Relaxed surfaces of PtBiTe (P3m1)

Miller indices refer to the conventional cell with roughly a = 4.2 Å, c = 5.3 Å. A slab's termination, or an adsorbate's site, needn't be the most stable one. Unless it was free, the lattice is the bulk crystal's, which may come from another functional.

A (0001) slab (3 Bi, 3 Pt and 3 Te atoms), relaxed in r2SCAN+D4 with the first 3 atoms held:
9
Lattice="4.1079 0 0 -2.0539 3.5575 0 0 0 27.84" pbc="T T F"
Te 2.054 1.186 12.561
Pt 0 0 13.842
Bi 0 2.372 15.279
Te 2.054 1.186 7.278
Pt 0 0 8.514
Bi 0 2.372 9.953
Te 2.054 1.186 17.875
Pt 0 0 19.15
Bi 0 2.372 20.594

A (01-11) slab (5 Bi, 5 Pt and 5 Te atoms), relaxed in r2SCAN+D4 with the first 3 atoms held:
15
Lattice="4.1079 0 0 -2.0539 6.4087 0 0 0 26.7598" pbc="T T F"
Te 2.054 2.228 13.148
Pt 0 3.952 13.423
Bi 2.054 5.806 13.612
Te 0 4.521 7.22
Bi 2.054 1.601 7.755
Pt 2.054 6.103 7.795
Te 0 0.304 10.296
Pt 2.054 2.012 10.485
Bi 0 3.865 10.561
Te 0 4.216 16.275
Bi 2.054 1.385 16.356
Pt 2.054 5.987 16.395
Pt 2.054 1.598 19.097
Te 2.054 6.334 19.119
Bi 0 3.372 19.184

A (11-23) slab (10 Bi, 10 Pt and 10 Te atoms), relaxed in r2SCAN+D4 with the first 10 atoms held:
30
Lattice="7.1151 0 0 3.5575 8.1476 0 0 0 27.5232" pbc="T T F"
Bi 9.487 7.918 11.974
Pt 3.558 5.424 12.23
Te 4.743 3.032 12.605
Bi 5.929 6.364 13.318
Pt 7.115 3.87 13.574
Te 1.186 1.479 13.949
Bi 2.372 4.811 14.661
Pt 3.558 2.317 14.918
Te 8.301 8.073 15.293
Bi 5.929 3.258 16.005
Te 0.948 1.815 7.42
Bi 2.236 4.358 8.257
Pt 3.457 1.984 8.44
Te 8.245 7.83 8.561
Pt 7.071 0.489 9.601
Bi 5.734 2.879 9.556
Te 4.713 6.24 9.885
Bi 2.296 1.265 10.842
Pt 7.11 7.004 10.888
Te 8.341 4.609 11.133
Pt 7.115 0.801 16.285
Te 4.75 6.599 16.652
Bi 2.505 1.665 17.401
Pt 7.206 7.3 17.607
Te 8.427 4.901 17.789
Bi 6.051 0.01 18.708
Pt 6.364 3.658 18.754
Pt 3.681 5.559 18.805
Te 4.085 3.083 19.803
Bi 6.097 6.14 19.863

A (21-30) slab (20 Bi, 20 Pt and 20 Te atoms), relaxed in r2SCAN+D4 with the first 22 atoms held:
60
Lattice="10.6612 0 0 0 10.8685 0 0 0 27.9063" pbc="T T F"
Te 4.052 6.987 11.712
Te 9.383 6.987 11.712
Pt 0.003 4.658 12.16
Pt 5.334 4.658 12.16
Bi 1.441 2.329 12.609
Bi 6.771 2.329 12.609
Te 4.052 0 13.057
Te 9.383 0 13.057
Pt 0.003 8.54 13.505
Pt 5.334 8.54 13.505
Bi 1.441 6.211 13.953
Bi 6.771 6.211 13.953
Te 4.052 3.882 14.401
Te 9.383 3.882 14.401
Pt 0.003 1.553 14.85
Pt 5.334 1.553 14.85
Bi 1.441 10.092 15.298
Bi 6.771 10.092 15.298
Te 4.052 7.763 15.746
Te 9.383 7.763 15.746
Pt 0.003 5.434 16.194
Pt 5.334 5.434 16.194
Te 10.203 6.258 7.095
Te 4.317 6.404 7.392
Bi 1.824 8.094 7.389
Pt 10.492 4.022 8.338
Pt 5.02 4.041 8.358
Bi 1.055 1.549 8.478
Bi 6.521 1.76 8.597
Te 4.434 10.295 8.643
Te 9.671 10.167 8.78
Pt 0.192 7.774 9.507
Pt 5.193 7.851 9.501
Bi 1.48 5.424 10.017
Bi 6.677 5.576 9.954
Te 9.297 3.023 10.358
Te 3.975 3.043 10.458
Pt 0.016 0.757 10.866
Pt 5.331 0.788 10.86
Bi 6.732 9.31 11.238
Bi 1.494 9.343 11.329
Bi 6.85 3.124 16.515
Bi 1.344 3.112 16.662
Te 9.32 0.672 17.01
Te 4.065 0.784 17.213
Pt 0.015 9.258 17.502
Pt 5.427 9.302 17.522
Bi 1.609 7.002 17.831
Bi 6.891 7.013 17.812
Te 4.139 4.596 18.532
Pt 9.63 6.818 18.57
Pt 10.255 2.399 18.654
Pt 5.48 2.339 18.808
Bi 1.115 0.198 19.266
Bi 6.828 10.802 19.305
Te 9.533 4.583 19.842
Pt 5.353 6.386 19.934
Te 9.605 9.01 20.078
Te 4.643 8.873 20.203
Bi 6.66 4.058 20.565

A (11-21) slab (8 Bi, 8 Pt and 8 Te atoms), relaxed in r2SCAN+D4 with the first 10 atoms held:
24
Lattice="6.7298 0 0 2.9686 6.0397 0 0 0 28.8537" pbc="T T F"
Pt 7.193 4.48 11.524
Bi 2.856 3.175 12.041
Te 6.178 2.451 12.98
Pt 1.717 1.069 13.44
Bi 7.078 5.805 13.957
Te 3.671 5.08 14.896
Pt 5.939 3.699 15.357
Bi 1.602 2.395 15.874
Te 4.925 1.67 16.813
Pt 0.463 0.289 17.274
Te 3.822 1.293 7.033
Pt 8.25 5.38 7.914
Bi 3.962 4.107 8.239
Te 7.476 3.254 9.109
Pt 3.012 1.91 9.617
Bi 5.343 0.625 10.299
Te 4.931 5.882 10.969
Bi 5.853 5.034 17.766
Te 2.432 4.285 18.71
Pt 4.696 2.92 19.181
Bi 7.133 1.717 19.614
Pt 8.9 5.658 20.855
Te 3.625 0.858 20.991
Bi 4.597 4.568 21.4

A (10-11) slab (10 Bi, 10 Pt and 10 Te atoms), relaxed in r2SCAN+D4 with the first 12 atoms held:
30
Lattice="6.7298 0 0 -2.5075 7.8238 0 0 0 29.2554" pbc="T T F"
Bi 4.11 3.474 11.973
Bi 2.856 7.386 11.973
Pt 1.717 2.707 13.148
Pt 0.463 6.619 13.148
Te -0.551 1.98 14.41
Te -1.805 5.892 14.41
Bi 2.856 0.915 14.933
Bi 1.602 4.827 14.933
Pt 0.463 0.149 16.107
Pt -0.79 4.06 16.107
Te 3.671 3.333 17.369
Te 2.417 7.245 17.369
Pt -2.446 7.803 7.525
Te 3.991 3.435 8.29
Te 2.036 7.124 8.427
Bi 0.025 2.107 9.167
Bi -1.312 6.022 9.175
Pt 4.347 1.378 10.159
Pt 3.027 5.301 10.186
Te 2.024 0.69 11.33
Te 0.771 4.538 11.401
Bi 0.324 2.254 17.845
Bi -0.853 6.183 17.936
Pt 4.719 1.523 19.092
Pt 3.46 5.405 19.11
Pt 2.295 2.869 19.705
Te 0.901 4.889 20.48
Te 2.209 0.484 20.651
Bi 3.511 7.596 20.746
Bi 4.784 3.679 20.844

A (01-12) slab (7 Bi, 7 Pt and 7 Te atoms), relaxed in r2SCAN+D4 with the first 7 atoms held:
21
Lattice="4.1079 0 0 0 8.8904 0 0 0 28.0122" pbc="T T F"
Pt 0 5.696 11.936
Te 2.054 3.979 12.25
Bi 0 1.464 13.629
Pt 2.054 8.543 14.069
Te 0 6.826 14.383
Bi 2.054 4.311 15.762
Pt 0 2.5 16.202
Bi 2.054 1.606 7.375
Te 2.054 7.061 7.953
Pt 0 8.769 8.013
Bi 0 4.718 9.365
Pt 2.054 2.861 9.84
Te 0 1.211 10.221
Bi 2.054 7.487 11.438
Te 2.054 0.815 16.662
Bi 0 7.05 17.713
Pt 2.054 5.348 18.326
Te 0 3.63 18.652
Bi 2.054 0.899 19.728
Pt 0 8.106 20.249
Te 2.054 6.524 20.8

A (31-41) slab (11 Bi, 11 Pt and 11 Te atoms), relaxed in r2SCAN+D4 with the first 12 atoms held:
33
Lattice="6.7298 0 0 -2.0464 11.9311 0 0 0 25.0421" pbc="T T F"
Bi 2.856 5.637 10.959
Pt 4.686 9.811 11.021
Te 1.956 2.146 11.111
Bi 0.348 8.742 11.929
Pt 4.225 0.986 11.991
Te -0.551 5.252 12.081
Bi 4.571 11.848 12.899
Pt 1.717 4.092 12.961
Te 3.671 8.358 13.051
Bi 4.11 3.023 13.869
Pt -0.79 7.198 13.931
Te 1.163 11.463 14.021
Te 2.708 1.436 7.48
Te 1.234 5.253 7.766
Bi 1.855 8.076 8.182
Pt 4.982 0.425 8.272
Bi -1.37 11.147 8.58
Pt 2.739 3.598 9.131
Te 4.792 7.922 9.067
Bi 5.175 2.558 9.948
Pt 0.481 6.734 10.087
Te 2.37 10.87 10.27
Bi 1.579 6.133 14.818
Pt 3.451 10.267 14.864
Te 0.698 2.48 14.98
Bi -0.757 9.298 15.682
Pt 2.991 1.445 15.828
Pt 3.771 7.622 15.905
Pt 0.288 4.494 16.538
Bi 5.298 0.329 16.786
Te 4.728 5.554 17.094
Te 2.306 9.366 17.237
Bi 2.584 3.516 17.576
